Relaxed structures from a DFT study of Co substituting for Al at the Σ3 (112)[1-10] symmetric tilt grain boundary in CsCl-type RuAl

They can include metastable forms and reference structures, such as a clean host or a free molecule. Learned potentials proposed many of the starting structures, and made any amorphous part.

A bicrystal and its third vector (Al87CoRu88, net moment 3.4 μB), relaxed in r2SCAN:
176
Lattice="8.4373 5.1668 0.0001 -8.4373 5.1668 0 0 0.0003 27.0637" pbc="T T T"
Al 1.055 0.95 0
Ru -3.164 3.513 0
Ru 1.054 3.513 0
Ru 5.273 3.516 0
Al -3.165 6.116 0
Al 1.055 6.116 0
Al 5.272 6.117 0
Ru 1.054 8.683 0
Ru -5.274 5.131 1.256
Ru -1.055 5.132 1.254
Ru 3.163 5.131 1.256
Ru 7.382 5.131 1.255
Al -1.055 2.569 1.362
Al 3.163 2.569 1.362
Al -1.055 7.735 1.361
Al 3.164 7.736 1.362
Ru 1.054 1.677 2.456
Al -3.164 4.267 2.517
Al 1.054 4.267 2.517
Al 5.272 4.267 2.518
Ru -3.165 6.845 2.455
Ru 1.055 6.845 2.455
Ru 5.273 6.844 2.456
Al 1.055 9.434 2.518
Al -1.055 0.875 3.746
Ru -5.273 3.452 3.737
Ru -1.055 3.454 3.737
Ru 3.163 3.452 3.737
Al -5.273 6.041 3.746
Al -1.055 6.041 3.743
Al 3.163 6.041 3.746
Ru -1.055 8.62 3.736
Al -3.163 2.571 4.922
Al 1.053 2.571 4.922
Ru -7.383 5.161 4.932
Ru -3.163 5.162 4.931
Ru 1.053 5.162 4.931
Ru 5.273 5.161 4.932
Al -3.165 7.737 4.921
Al 1.055 7.737 4.921
Ru -1.055 1.734 6.168
Al -5.272 4.322 6.169
Al -1.055 4.318 6.172
Al 3.162 4.322 6.169
Ru -5.275 6.904 6.168
Ru -1.055 6.901 6.164
Ru 3.165 6.904 6.168
Al -1.055 9.486 6.167
Al 1.053 0.85 7.368
Ru -3.166 3.433 7.369
Ru 1.056 3.433 7.369
Ru 5.271 3.434 7.364
Al -3.164 6.016 7.365
Al 1.054 6.016 7.365
Al 5.275 6.017 7.368
Ru 1.057 8.6 7.364
Al -1.055 2.598 8.613
Al 3.168 2.6 8.615
Ru -5.272 5.177 8.603
Ru -1.055 5.174 8.605
Ru 3.162 5.177 8.603
Ru 7.382 5.17 8.598
Al -1.055 7.763 8.598
Al 3.16 7.767 8.615
Ru 1.06 1.721 9.803
Al -3.164 4.298 9.788
Al 1.054 4.298 9.788
Al 5.275 4.298 9.785
Ru -3.157 6.89 9.801
Ru 1.047 6.89 9.801
Ru 5.268 6.888 9.803
Al 1.053 9.465 9.785
Al -1.055 0.916 10.993
Al -5.276 6.073 11.016
Al -1.055 6.065 11.021
Al 3.166 6.073 11.016
Ru -5.279 3.5 11.082
Ru -1.055 3.496 11.088
Ru 3.169 3.5 11.082
Ru -1.055 8.661 11.082
Al -3.167 2.606 12.17
Al 1.057 2.606 12.17
Al -3.171 7.77 12.178
Al 1.061 7.77 12.178
Ru -7.447 5.198 12.288
Ru -3.168 5.208 12.275
Ru 1.057 5.208 12.275
Ru 5.337 5.198 12.288
Ru -1.055 1.604 13.531
Al -5.29 4.227 13.531
Al 3.18 4.227 13.531
Al -1.055 4.254 13.531
Ru -5.305 6.814 13.532
Ru 3.195 6.814 13.531
Ru -1.055 6.918 13.531
Co -1.055 9.404 13.531
Ru -7.447 5.198 14.775
Ru -3.168 5.209 14.788
Ru 1.057 5.209 14.788
Ru 5.337 5.198 14.775
Al -3.167 2.606 14.893
Al 1.057 2.606 14.893
Al -3.171 7.771 14.885
Al 1.061 7.771 14.885
Ru -5.279 3.5 15.981
Ru -1.055 3.496 15.975
Ru 3.169 3.5 15.981
Al -5.276 6.073 16.047
Al -1.055 6.065 16.042
Al 3.166 6.074 16.047
Ru -1.055 8.661 15.981
Al -1.055 0.916 16.07
Ru 1.06 1.721 17.26
Al -3.164 4.298 17.274
Al 1.054 4.298 17.274
Al 5.275 4.298 17.278
Ru -3.157 6.89 17.262
Ru 1.047 6.89 17.262
Ru 5.268 6.888 17.26
Al 1.052 9.465 17.278
Al -1.055 2.598 18.45
Al 3.167 2.6 18.448
Al 3.16 7.767 18.448
Ru -5.272 5.177 18.46
Ru -1.055 5.175 18.458
Ru 3.162 5.177 18.46
Ru 7.382 5.171 18.465
Al -1.055 7.763 18.465
Al 1.053 0.85 19.695
Ru -3.166 3.433 19.694
Ru 1.056 3.433 19.694
Ru 5.271 3.434 19.699
Al -3.164 6.016 19.697
Al 1.054 6.016 19.697
Al 5.275 6.017 19.695
Ru 1.056 8.601 19.699
Ru -1.055 1.734 20.895
Al -5.272 4.322 20.894
Al -1.055 4.318 20.891
Al 3.162 4.322 20.894
Ru -5.275 6.904 20.895
Ru -1.055 6.901 20.899
Ru 3.165 6.904 20.895
Al -1.055 9.486 20.895
Al -3.163 2.571 22.141
Al 1.053 2.571 22.141
Ru -7.383 5.162 22.13
Ru -3.163 5.162 22.132
Ru 1.053 5.162 22.132
Ru 5.273 5.162 22.13
Al -3.165 7.737 22.142
Al 1.055 7.737 22.142
Al -1.055 0.876 23.317
Ru -5.273 3.453 23.326
Ru -1.055 3.454 23.326
Ru 3.163 3.453 23.326
Al -5.273 6.042 23.317
Al -1.055 6.042 23.32
Al 3.163 6.042 23.317
Ru -1.055 8.62 23.327
Al -3.164 4.267 24.546
Al 1.054 4.267 24.546
Al 5.272 4.267 24.545
Al 1.055 9.434 24.545
Ru 1.054 1.678 24.607
Ru -3.165 6.845 24.608
Ru 1.055 6.845 24.608
Ru 5.273 6.845 24.607
Al -1.055 2.57 25.7
Al 3.163 2.569 25.701
Al -1.055 7.735 25.702
Al 3.164 7.736 25.701
Ru -5.274 5.132 25.807
Ru -1.055 5.132 25.808
Ru 3.163 5.132 25.807
Ru 7.382 5.131 25.808

A bicrystal and its third vector (Al43CoRu44, net moment 2.3 μB), relaxed in r2SCAN:
88
Lattice="4.2186 5.1668 0.0001 -4.2186 5.1668 0.0001 0 0.0006 27.0564" pbc="T T T"
Ru 1.055 3.517 0.001
Al -3.164 6.12 0.001
Al 1.054 6.12 0.001
Ru 1.054 8.684 0.001
Ru -1.055 5.133 1.256
Ru 3.164 5.135 1.258
Al -1.055 2.571 1.362
Al -1.055 7.738 1.363
Ru 1.055 1.68 2.457
Al -3.164 4.268 2.518
Al 1.055 4.268 2.518
Ru 1.054 6.847 2.457
Ru -1.055 3.454 3.738
Al -1.055 6.041 3.744
Al 3.164 6.042 3.747
Ru -1.055 8.621 3.738
Al 1.054 2.57 4.922
Ru -3.164 5.161 4.932
Ru 1.054 5.161 4.932
Al 1.055 7.737 4.922
Ru -1.055 1.734 6.17
Al -1.055 4.32 6.171
Al 3.164 4.319 6.17
Ru -1.055 6.901 6.165
Ru 1.053 3.43 7.367
Al -3.164 6.014 7.368
Al 1.054 6.014 7.368
Ru 1.056 8.597 7.367
Al -1.055 2.597 8.618
Ru -1.055 5.171 8.607
Ru 3.164 5.172 8.6
Al -1.055 7.762 8.599
Ru 1.064 1.723 9.806
Al -3.166 4.297 9.786
Al 1.057 4.298 9.786
Ru 1.045 6.89 9.806
Al -1.055 6.065 11.018
Al 3.164 6.084 10.994
Ru -1.055 3.505 11.094
Ru -1.055 8.662 11.084
Al 1.056 2.604 12.177
Al 1.054 7.77 12.176
Ru -3.22 5.196 12.287
Ru 1.111 5.196 12.286
Ru -1.055 1.604 13.529
Co 3.164 4.24 13.529
Al -1.054 4.26 13.529
Ru -1.055 6.877 13.529
Ru -3.22 5.195 14.772
Ru 1.111 5.196 14.773
Al 1.056 2.603 14.883
Al 1.053 7.77 14.883
Ru -1.055 3.504 15.965
Al -1.055 6.065 16.041
Ru -1.055 8.661 15.975
Al 3.164 6.083 16.065
Ru 1.064 1.723 17.253
Al -3.167 4.297 17.273
Al 1.057 4.297 17.273
Ru 1.045 6.89 17.254
Al -1.055 2.596 18.441
Ru -1.055 5.171 18.452
Ru 3.164 5.172 18.459
Al -1.055 7.761 18.46
Ru 1.053 3.43 19.692
Al -3.164 6.014 19.691
Al 1.054 6.014 19.691
Ru 1.056 8.597 19.692
Ru -1.055 1.733 20.888
Al -1.055 4.32 20.887
Al 3.164 4.319 20.889
Ru -1.055 6.901 20.894
Al 1.054 2.57 22.137
Ru -3.164 5.161 22.127
Ru 1.054 5.161 22.127
Al 1.055 7.737 22.137
Ru -1.055 3.454 23.321
Al -1.055 6.041 23.315
Al 3.164 6.042 23.312
Ru -1.055 8.62 23.321
Al -3.164 4.268 24.541
Al 1.055 4.268 24.541
Ru 1.055 1.68 24.601
Ru 1.054 6.847 24.602
Al -1.055 2.57 25.696
Al -1.055 7.737 25.697
Ru -1.055 5.132 25.803
Ru 3.164 5.134 25.801

A bicrystal and its third vector (Al21CoRu22, net moment 2.6 μB), relaxed in r2SCAN:
44
Lattice="4.2186 0 0 0 5.1668 -0.0002 0.0001 -0.0008 27.0534" pbc="T T T"
Al 1.055 0.95 -0.001
Ru 1.055 3.515 0
Ru 3.164 5.134 1.256
Al 3.164 2.572 1.36
Ru 1.055 1.681 2.456
Al 1.055 4.269 2.515
Al 3.164 0.877 3.745
Ru 3.164 3.455 3.737
Al 1.055 2.57 4.922
Ru 1.055 5.16 4.932
Ru 3.164 1.732 6.167
Al 3.164 4.318 6.169
Al 1.055 0.849 7.37
Ru 1.055 3.43 7.367
Ru 3.164 0.002 8.602
Al 3.164 2.592 8.604
Ru 1.055 1.73 9.811
Al 1.055 4.302 9.785
Al 3.164 0.904 11
Ru 3.164 3.501 11.089
Al 1.055 2.616 12.181
Ru 1.055 0.03 12.294
Ru 3.164 1.649 13.526
Co 3.165 4.255 13.527
Ru 1.055 0.029 14.759
Al 1.055 2.615 14.872
Ru 3.164 3.5 15.964
Al 3.164 0.903 16.053
Ru 1.055 1.73 17.242
Al 1.055 4.301 17.268
Al 3.164 2.591 18.449
Ru 3.164 0.002 18.451
Al 1.055 0.848 19.683
Ru 1.055 3.429 19.686
Ru 3.164 1.732 20.886
Al 3.164 4.318 20.884
Al 1.055 2.57 22.131
Ru 1.055 5.16 22.121
Al 3.164 0.876 23.308
Ru 3.164 3.455 23.316
Al 1.055 4.269 24.537
Ru 1.055 1.681 24.597
Al 3.164 2.571 25.694
Ru 3.164 5.134 25.796
